Relaxed structures: C2/m Nb6C5(11-1) on F-43m LiAlGe(110)

3 cells of Nb6C5(11-1) on 4 of LiAlGe(110), with [112] along [1-1-2]; the film is strained by +5.0% and −3.7% in the plane and −0.2% along its normal. The learned potential PET-MAD placed the film on the substrate, for up to three pairs of terminations. DFT then relaxed up to 6 Å on each side of the interface, with the rest of the substrate held and the rest of the film rigid, and the same atoms of each slab alone.

The interface (44 Al, 45 C, 44 Ge, 44 Li and 54 Nb atoms), relaxed in r2SCAN+rVV10:
231
Lattice="4.2082 5.9513 0 -12.6245 5.9513 0 0 0 48" pbc="T T F"
Li -8.417 5.789 6.813
Li -4.209 5.789 6.813
Li -0.001 5.789 6.813
Li -8.417 11.741 6.813
Ge -2.105 1.437 7.034
Ge -10.521 7.388 7.034
Ge -6.313 7.388 7.034
Ge -2.105 7.388 7.034
Al -4.209 2.587 7.593
Al 0 2.587 7.593
Al -8.417 8.538 7.593
Al -4.209 8.538 7.593
Ge -8.416 4.513 9.22
Ge -4.208 4.513 9.22
Ge 0.001 4.513 9.22
Al -10.52 6.014 9.178
Al -6.312 6.014 9.178
Al -2.104 6.014 9.178
Al 2.105 6.014 9.178
Ge -8.416 10.464 9.22
Li -6.312 3.006 9.278
Li -2.104 3.006 9.278
Li 2.104 3.006 9.278
Li -6.312 8.957 9.278
Al -4.208 2.965 11.336
Al 0 2.965 11.336
Li -8.416 5.945 11.346
Li -4.208 5.945 11.346
Li 0.001 5.945 11.346
Al -8.416 8.917 11.336
Al -4.208 8.917 11.336
Li -8.416 11.896 11.346
Ge -2.104 1.478 11.363
Ge -10.52 7.429 11.363
Ge -6.312 7.429 11.363
Ge -2.104 7.429 11.363
Li -6.312 2.976 13.446
Li -2.104 2.976 13.446
Li 2.104 2.976 13.446
Ge -8.416 4.463 13.446
Ge -4.208 4.463 13.446
Ge 0 4.463 13.446
Al -10.52 5.951 13.446
Al -6.312 5.951 13.446
Al -2.104 5.951 13.446
Al 2.104 5.951 13.446
Li -6.312 8.927 13.446
Ge -8.416 10.415 13.446
Li 0 0 15.55
Ge -2.104 1.488 15.55
Al -4.208 2.976 15.55
Al 0 2.976 15.55
Li -8.416 5.951 15.55
Li -4.208 5.951 15.55
Li 0 5.951 15.55
Ge -10.52 7.439 15.55
Ge -6.312 7.439 15.55
Ge -2.104 7.439 15.55
Al -8.416 8.927 15.55
Al -4.208 8.927 15.55
Li -6.312 2.976 17.654
Li -2.104 2.976 17.654
Li 2.104 2.976 17.654
Ge -8.416 4.463 17.654
Ge -4.208 4.463 17.654
Ge 0 4.463 17.654
Al -10.52 5.951 17.654
Al -6.312 5.951 17.654
Al -2.104 5.951 17.654
Al 2.104 5.951 17.654
Li -6.312 8.927 17.654
Ge -8.416 10.415 17.654
Li 0 0 19.758
Ge -2.104 1.488 19.758
Al -4.208 2.976 19.758
Al 0 2.976 19.758
Li -8.416 5.951 19.758
Li -4.208 5.951 19.758
Li 0 5.951 19.758
Ge -10.52 7.439 19.758
Ge -6.312 7.439 19.758
Ge -2.104 7.439 19.758
Al -8.416 8.927 19.758
Al -4.208 8.927 19.758
Li -6.312 2.976 21.862
Li -2.104 2.976 21.862
Li 2.104 2.976 21.862
Ge -8.416 4.463 21.862
Ge -4.208 4.463 21.862
Ge 0 4.463 21.862
Al -10.52 5.951 21.862
Al -6.312 5.951 21.862
Al -2.104 5.951 21.862
Al 2.104 5.951 21.862
Li -6.312 8.927 21.862
Ge -8.416 10.415 21.862
Ge -2.083 1.459 23.934
Li -4.224 5.986 23.904
Ge -6.295 7.488 23.897
Al -4.226 2.925 23.967
Al -0.004 2.986 23.955
Li -8.428 6.006 23.953
Li -0.015 5.961 23.955
Ge -10.549 7.446 23.959
Ge -2.138 7.43 24.033
Al -8.422 8.885 23.984
Al -4.192 8.989 23.995
Li -8.398 11.853 23.97
Al -6.293 5.996 25.906
Ge -4.289 4.463 25.977
Ge -0.001 4.522 26.045
Al -10.647 5.948 26.047
Al 2.171 5.887 26.001
Li -6.123 8.8 26.046
Li -6.45 3.04 26.093
Li -2.083 2.955 26.092
Ge -8.453 4.652 26.184
Al -2.212 5.871 26.181
Ge -8.369 10.215 26.159
Li 2.001 2.869 26.267
Li -0.068 7.191 27.476
Ge -1.744 1.339 28.07
Ge -11.471 7.008 28.225
Ge -5.946 7.102 28.197
Al 0.061 3.404 28.325
Ge -5.113 3.74 28.296
Li -8.507 7.675 28.401
Al -6.888 9.855 28.435
Al -7.422 4.916 28.607
Li 3.456 4.979 28.588
Li -2.59 7.766 28.609
Al -1.597 5.308 28.913
Nb -4.316 5.797 30.02
Nb -3.458 2.821 30.062
Nb -9.948 5.771 30.072
Nb 1.29 5.784 30.065
Nb -10.598 8.745 30.146
Nb -5.006 8.733 30.091
C -8.213 4.629 30.536
C -2.603 4.66 30.619
C 2.962 4.659 30.602
C -8.923 7.619 30.605
C -3.297 7.636 30.6
C -1.865 1.66 30.721
Nb -6.392 3.556 31.135
Nb -0.795 3.567 31.227
Nb -7.878 9.499 31.182
Nb -7.229 6.511 31.33
Nb -0.219 0.543 31.407
Nb -1.602 6.537 31.41
C -4.644 2.49 31.879
C 0.946 2.461 31.945
C -10.927 5.433 31.94
C -5.309 5.457 31.901
C -6.075 8.428 31.902
C 0.279 5.453 31.972
Nb -3.621 4.354 32.629
Nb -9.951 7.274 32.643
Nb -4.342 7.281 32.606
Nb 1.252 7.283 32.627
Nb -5.018 10.293 32.628
Nb 1.96 4.341 32.657
C -8.073 6.245 33.273
C -2.482 6.261 33.304
C 3.139 6.254 33.297
Nb 0.093 2.208 33.989
Nb -6.226 5.223 33.991
Nb -0.625 5.232 34.029
Nb -6.934 8.147 33.956
Nb -1.329 8.163 33.966
Nb -7.617 11.167 34.023
C -4.503 4.086 34.648
C -5.252 7.046 34.642
C -5.905 10.027 34.64
C 1.096 4.082 34.663
C -10.856 7.04 34.659
C 0.361 7.057 34.66
Nb -8.983 5.986 35.178
Nb -3.372 5.986 35.178
Nb 2.239 5.986 35.178
Nb -2.804 2.968 35.427
Nb -9.818 8.919 35.427
Nb -4.207 8.919 35.427
C -0.942 1.9 35.967
C -7.291 4.877 35.961
C -1.68 4.877 35.961
C -7.956 7.852 35.967
C -2.345 7.852 35.967
C -8.694 10.828 35.961
Nb -5.558 3.724 36.603
Nb 0.053 3.724 36.603
Nb -6.96 9.676 36.603
Nb -11.874 6.757 36.661
Nb -6.264 6.757 36.661
Nb -0.653 6.757 36.661
C -3.706 2.703 37.335
C 1.905 2.703 37.335
C -5.108 8.654 37.335
Nb -8.153 4.61 37.931
Nb -2.542 4.61 37.931
Nb 3.069 4.61 37.931
Nb -1.83 1.683 37.987
Nb -8.844 7.634 37.987
Nb -3.233 7.634 37.987
C -0.105 0.536 38.713
C -6.461 3.519 38.688
C -0.85 3.519 38.688
C -7.119 6.487 38.713
C -1.508 6.487 38.713
C -7.863 9.471 38.688
Nb -4.524 2.469 39.221
Nb 1.087 2.469 39.221
Nb -5.927 8.421 39.221
Nb -11.055 5.396 39.628
Nb -5.444 5.396 39.628
Nb 0.167 5.396 39.628
C -3.56 4.307 40.008
C 2.051 4.307 40.008
C -4.962 10.258 40.008
C -9.931 7.307 40.106
C -4.32 7.307 40.106
C 1.291 7.307 40.106
Nb -1.854 3.263 40.533
Nb -8.205 6.111 40.488
Nb -2.594 6.111 40.488
Nb 3.017 6.111 40.488
Nb -8.867 9.215 40.533
Nb -3.256 9.215 40.533
C -6.585 5.012 41.265
C -0.974 5.012 41.265
C -7.988 10.963 41.265

The strained slab of C2/m Nb6C5(11-1) alone (45 C and 54 Nb atoms), relaxed in r2SCAN+rVV10:
99
Lattice="4.2082 5.9513 0 -12.6245 5.9513 0 0 0 25.6" pbc="T T F"
Nb -9.906 5.781 7.218
Nb -4.295 5.781 7.218
Nb 1.316 5.781 7.218
Nb -3.596 2.803 7.294
Nb -10.61 8.754 7.294
Nb -4.999 8.754 7.294
C -1.892 1.663 7.633
C -8.906 7.615 7.633
C -3.295 7.615 7.633
C -8.22 4.647 7.651
C -2.609 4.647 7.651
C 3.002 4.647 7.651
Nb -6.443 3.549 8.321
Nb -0.832 3.549 8.321
Nb -7.846 9.5 8.321
Nb -0.225 0.532 8.46
Nb -7.238 6.483 8.46
Nb -1.627 6.483 8.46
C -4.693 2.452 9.037
C 0.918 2.452 9.037
C -10.947 5.438 9.038
C -5.336 5.438 9.038
C 0.275 5.438 9.038
C -6.096 8.403 9.037
Nb -9.971 7.273 9.733
Nb -4.36 7.273 9.733
Nb 1.251 7.273 9.733
Nb -3.638 4.329 9.752
Nb 1.973 4.329 9.752
Nb -5.04 10.28 9.752
C -8.099 6.24 10.378
C -2.488 6.24 10.378
C 3.123 6.24 10.378
Nb 0.078 2.189 11.057
Nb -6.235 5.205 11.102
Nb -0.624 5.205 11.102
Nb -6.936 8.14 11.057
Nb -1.325 8.14 11.057
Nb -7.638 11.156 11.102
C -4.519 4.069 11.757
C 1.092 4.069 11.757
C -10.864 7.033 11.757
C -5.253 7.033 11.757
C 0.358 7.033 11.757
C -5.922 10.02 11.757
Nb -8.99 5.97 12.28
Nb -3.379 5.97 12.28
Nb 2.232 5.97 12.28
Nb -2.811 2.953 12.529
Nb -9.825 8.904 12.529
Nb -4.214 8.904 12.529
C -0.949 1.885 13.068
C -7.298 4.862 13.063
C -1.687 4.862 13.063
C -7.963 7.836 13.068
C -2.352 7.836 13.068
C -8.7 10.813 13.063
Nb -5.564 3.709 13.704
Nb 0.047 3.709 13.704
Nb -6.967 9.66 13.704
Nb -11.881 6.741 13.762
Nb -6.27 6.741 13.762
Nb -0.659 6.741 13.762
C -3.712 2.688 14.436
C 1.898 2.688 14.436
C -5.115 8.639 14.436
Nb -8.16 4.595 15.033
Nb -2.549 4.595 15.033
Nb 3.062 4.595 15.033
Nb -1.837 1.667 15.089
Nb -8.851 7.619 15.089
Nb -3.24 7.619 15.089
C -0.112 0.52 15.815
C -6.468 3.504 15.79
C -0.857 3.504 15.79
C -7.126 6.472 15.815
C -1.515 6.472 15.815
C -7.87 9.455 15.79
Nb -4.531 2.454 16.322
Nb 1.08 2.454 16.322
Nb -5.934 8.405 16.322
Nb -11.062 5.38 16.73
Nb -5.451 5.38 16.73
Nb 0.16 5.38 16.73
C -3.566 4.292 17.109
C 2.045 4.292 17.109
C -4.969 10.243 17.109
C -9.937 7.291 17.208
C -4.326 7.291 17.208
C 1.284 7.291 17.208
Nb -1.861 3.248 17.634
Nb -8.211 6.096 17.589
Nb -2.601 6.096 17.589
Nb 3.01 6.096 17.589
Nb -8.874 9.199 17.634
Nb -3.263 9.199 17.634
C -6.592 4.997 18.366
C -0.981 4.997 18.366
C -7.994 10.948 18.366

The interface (44 Al, 45 C, 44 Ge, 44 Li and 54 Nb atoms), relaxed in r2SCAN+rVV10:
231
Lattice="4.2082 5.9513 0 -12.6245 5.9513 0 0 0 48" pbc="T T F"
Li -8.417 5.789 7.034
Li -4.209 5.789 7.034
Li -0.001 5.789 7.034
Li -8.417 11.741 7.034
Ge -2.105 1.437 7.255
Ge -10.521 7.388 7.255
Ge -6.313 7.388 7.255
Ge -2.105 7.388 7.255
Al -4.209 2.587 7.815
Al 0 2.587 7.815
Al -8.417 8.538 7.815
Al -4.209 8.538 7.815
Ge -8.416 4.513 9.441
Ge -4.208 4.513 9.441
Ge 0.001 4.513 9.441
Al -10.52 6.014 9.4
Al -6.312 6.014 9.4
Al -2.104 6.014 9.4
Al 2.105 6.014 9.4
Ge -8.416 10.464 9.441
Li -6.312 3.006 9.5
Li -2.104 3.006 9.5
Li 2.104 3.006 9.5
Li -6.312 8.957 9.5
Ge -2.104 1.478 11.584
Al -4.208 2.965 11.557
Al 0 2.965 11.557
Li -8.416 5.945 11.567
Li -4.208 5.945 11.567
Li 0.001 5.945 11.567
Ge -10.52 7.429 11.584
Ge -6.312 7.429 11.584
Ge -2.104 7.429 11.584
Al -8.416 8.917 11.557
Al -4.208 8.917 11.557
Li -8.416 11.896 11.567
Li -6.312 2.976 13.667
Li -2.104 2.976 13.667
Li 2.104 2.976 13.667
Ge -8.416 4.463 13.667
Ge -4.208 4.463 13.667
Ge 0 4.463 13.667
Al -10.52 5.951 13.667
Al -6.312 5.951 13.667
Al -2.104 5.951 13.667
Al 2.104 5.951 13.667
Li -6.312 8.927 13.667
Ge -8.416 10.415 13.667
Li 0 0 15.771
Ge -2.104 1.488 15.771
Al -4.208 2.976 15.771
Al 0 2.976 15.771
Li -8.416 5.951 15.771
Li -4.208 5.951 15.771
Li 0 5.951 15.771
Ge -10.52 7.439 15.771
Ge -6.312 7.439 15.771
Ge -2.104 7.439 15.771
Al -8.416 8.927 15.771
Al -4.208 8.927 15.771
Li -6.312 2.976 17.875
Li -2.104 2.976 17.875
Li 2.104 2.976 17.875
Ge -8.416 4.463 17.875
Ge -4.208 4.463 17.875
Ge 0 4.463 17.875
Al -10.52 5.951 17.875
Al -6.312 5.951 17.875
Al -2.104 5.951 17.875
Al 2.104 5.951 17.875
Li -6.312 8.927 17.875
Ge -8.416 10.415 17.875
Li 0 0 19.98
Ge -2.104 1.488 19.98
Al -4.208 2.976 19.98
Al 0 2.976 19.98
Li -8.416 5.951 19.98
Li -4.208 5.951 19.98
Li 0 5.951 19.98
Ge -10.52 7.439 19.98
Ge -6.312 7.439 19.98
Ge -2.104 7.439 19.98
Al -8.416 8.927 19.98
Al -4.208 8.927 19.98
Li -6.312 2.976 22.084
Li -2.104 2.976 22.084
Li 2.104 2.976 22.084
Ge -8.416 4.463 22.084
Ge -4.208 4.463 22.084
Ge 0 4.463 22.084
Al -10.52 5.951 22.084
Al -6.312 5.951 22.084
Al -2.104 5.951 22.084
Al 2.104 5.951 22.084
Li -6.312 8.927 22.084
Ge -8.416 10.415 22.084
Li -0.045 0.065 24.119
Li -8.377 6.073 24.063
Ge -10.543 7.471 24.128
Ge -6.259 7.487 24.124
Al -8.408 8.932 24.145
Al -4.133 8.925 24.129
Ge -2.137 1.515 24.24
Li -4.219 5.906 24.201
Ge -2.089 7.37 24.21
Al -4.21 2.966 24.288
Al -0.067 2.991 24.305
Li 0.026 5.904 24.275
Ge -8.25 4.629 26.067
Al -10.503 5.909 26.112
Li -6.232 9.101 26.081
Li 2.123 3.007 26.197
Ge -8.415 10.46 26.161
Al -2.166 5.788 26.317
Al 2.131 5.924 26.286
Al -6.14 6.146 26.262
Li -2.015 8.733 26.33
Ge -4.309 4.44 26.457
Ge 0.004 4.403 26.59
Li -2.416 3.384 27.816
Ge -10.318 7.263 28.14
Al -4.094 9.206 28.07
Li -8.075 6.076 28.239
Ge -6.186 7.849 28.24
Al -8.355 9.002 28.176
Ge -1.7 0.909 28.55
Ge -2.711 6.991 28.522
Al -0.059 2.929 29.081
Li -0.508 5.798 29.089
Al -5.622 3.079 29.201
Li -12.025 5.72 29.215
Li -5.898 5.705 29.242
C -7.393 4.162 29.667
C -1.713 4.006 29.806
C -8.823 9.908 29.857
Nb -2.777 2.175 30.545
Nb -3.436 5.074 30.545
Nb -4.297 8.016 30.519
Nb -9.879 8.125 30.503
Nb -9.216 5.019 30.644
Nb 2.075 5.093 30.597
C 1.028 3.216 31.019
C -4.558 3.259 31.009
C -5.268 6.183 31.136
C 0.32 6.218 31.102
C -10.925 6.166 31.157
C -5.951 9.195 31.184
Nb -6.415 4.333 31.62
Nb -0.764 4.314 31.631
Nb -7.828 10.21 31.646
Nb 0.078 1.351 31.926
Nb -6.927 7.333 31.907
Nb -1.324 7.339 31.863
C -8.127 5.397 32.431
C -2.48 5.411 32.413
C 3.106 5.402 32.433
C -3.233 8.377 32.437
C -1.828 2.434 32.453
C -8.842 8.37 32.468
Nb -3.535 3.522 33.123
Nb 2.083 3.511 33.128
Nb -4.191 6.544 33.092
Nb -9.811 6.564 33.112
Nb 1.395 6.564 33.111
Nb -4.9 9.449 33.172
C 0.923 1.623 33.807
C -6.081 7.563 33.796
C -0.48 7.579 33.79
Nb -0.961 2.638 34.535
Nb -7.26 5.662 34.484
Nb -1.641 5.675 34.477
Nb 3.95 5.662 34.497
Nb -7.969 8.586 34.539
Nb -2.339 8.59 34.517
C -2.661 3.793 35.152
C -8.94 6.765 35.158
C -3.318 6.769 35.155
C 2.281 6.766 35.162
C -9.677 9.736 35.163
C -4.05 9.734 35.181
Nb -3.784 1.882 35.692
Nb -10.797 7.834 35.692
Nb -5.186 7.834 35.692
Nb -9.962 4.9 35.941
Nb -4.351 4.9 35.941
Nb 1.259 4.9 35.941
C -5.505 2.99 36.461
C 0.106 2.99 36.461
C -11.85 5.96 36.47
C -6.239 5.96 36.47
C -0.628 5.96 36.47
C -6.908 8.941 36.461
Nb -7.234 4.122 37.139
Nb -1.623 4.122 37.139
Nb -8.636 10.073 37.139
Nb -0.924 1.124 37.173
Nb -7.938 7.075 37.173
Nb -2.327 7.075 37.173
C -9.084 5.164 37.843
C -3.474 5.164 37.843
C 2.137 5.164 37.843
Nb -4.636 3.255 38.463
Nb 0.975 3.254 38.463
Nb -10.952 6.197 38.482
Nb -5.341 6.197 38.482
Nb 0.27 6.197 38.482
Nb -6.038 9.206 38.463
C -0.071 1.385 39.2
C -6.344 4.339 39.21
C -0.733 4.339 39.21
C -7.085 7.337 39.2
C -1.474 7.337 39.2
C -7.746 10.29 39.21
Nb -8.24 5.411 39.735
Nb -2.629 5.411 39.735
Nb 2.982 5.411 39.735
Nb -1.84 2.459 39.823
Nb -8.854 8.41 39.823
Nb -3.243 8.41 39.823
C -9.874 6.585 40.543
C -4.263 6.585 40.543
C 1.348 6.585 40.543
C -3.563 3.581 40.554
C 2.048 3.581 40.554
C -4.965 9.532 40.554
Nb 1.044 1.75 40.937
Nb -5.97 7.701 40.937
Nb -0.359 7.701 40.937
Nb -5.273 4.714 40.992
Nb 0.338 4.714 40.992
Nb -6.676 10.665 40.992

The strained slab of C2/m Nb6C5(11-1) alone (45 C and 54 Nb atoms), relaxed in r2SCAN+rVV10:
99
Lattice="4.2082 5.9513 0 -12.6245 5.9513 0 0 0 25.6" pbc="T T F"
C -7.626 3.933 7.237
C -2.016 3.933 7.237
C -9.029 9.884 7.237
Nb -2.861 2.193 7.965
Nb -9.196 5.066 8.023
Nb -3.585 5.066 8.023
Nb 2.026 5.066 8.023
Nb -9.875 8.145 7.965
Nb -4.264 8.145 7.965
C -10.947 6.237 8.374
C -5.336 6.237 8.374
C 0.275 6.237 8.374
C -4.542 3.253 8.527
C 1.069 3.253 8.526
C -5.944 9.204 8.527
Nb -6.459 4.316 8.864
Nb -0.848 4.316 8.864
Nb -7.862 10.267 8.864
Nb 0.075 1.379 9.274
Nb -6.939 7.331 9.274
Nb -1.328 7.331 9.274
C -1.847 2.443 9.819
C -8.107 5.406 9.799
C -2.496 5.406 9.799
C 3.115 5.406 9.799
C -8.861 8.395 9.819
C -3.25 8.395 9.819
Nb -9.829 6.555 10.519
Nb -4.219 6.555 10.519
Nb 1.392 6.555 10.519
Nb -3.546 3.535 10.55
Nb 2.065 3.535 10.55
Nb -4.948 9.486 10.55
C 0.922 1.625 11.164
C -6.092 7.577 11.164
C -0.481 7.577 11.164
Nb -0.948 2.648 11.91
Nb -7.259 5.674 11.85
Nb -1.648 5.674 11.85
Nb 3.963 5.674 11.85
Nb -7.962 8.6 11.91
Nb -2.351 8.6 11.91
C -8.925 6.782 12.535
C -3.314 6.782 12.535
C 2.297 6.782 12.535
C -2.646 3.797 12.554
C -9.66 9.748 12.554
C -4.049 9.748 12.554
Nb -3.781 1.892 13.068
Nb -10.795 7.843 13.068
Nb -5.184 7.843 13.068
Nb -9.96 4.91 13.317
Nb -4.349 4.91 13.317
Nb 1.262 4.91 13.317
C -5.503 2.999 13.837
C 0.108 2.999 13.837
C -11.847 5.97 13.846
C -6.236 5.97 13.846
C -0.626 5.97 13.846
C -6.905 8.951 13.837
Nb -0.922 1.134 14.549
Nb -7.231 4.132 14.515
Nb -1.62 4.132 14.515
Nb -7.936 7.085 14.549
Nb -2.325 7.085 14.549
Nb -8.634 10.083 14.515
C -9.082 5.174 15.219
C -3.471 5.174 15.219
C 2.14 5.174 15.219
Nb -4.633 3.264 15.839
Nb 0.978 3.264 15.839
Nb -6.036 9.216 15.839
Nb -10.949 6.207 15.858
Nb -5.338 6.207 15.858
Nb 0.273 6.207 15.858
C -0.069 1.395 16.576
C -6.341 4.349 16.586
C -0.73 4.349 16.586
C -7.082 7.347 16.576
C -1.471 7.347 16.576
C -7.744 10.3 16.586
Nb -8.238 5.421 17.111
Nb -2.627 5.421 17.111
Nb 2.984 5.421 17.111
Nb -1.838 2.469 17.2
Nb -8.851 8.42 17.2
Nb -3.24 8.42 17.2
C -3.56 3.591 17.93
C 2.051 3.591 17.93
C -9.872 6.594 17.919
C -4.261 6.594 17.919
C 1.35 6.594 17.919
C -4.963 9.542 17.93
Nb 1.046 1.759 18.313
Nb -5.967 7.711 18.313
Nb -0.356 7.711 18.313
Nb -5.271 4.724 18.368
Nb 0.34 4.724 18.368
Nb -6.673 10.675 18.368
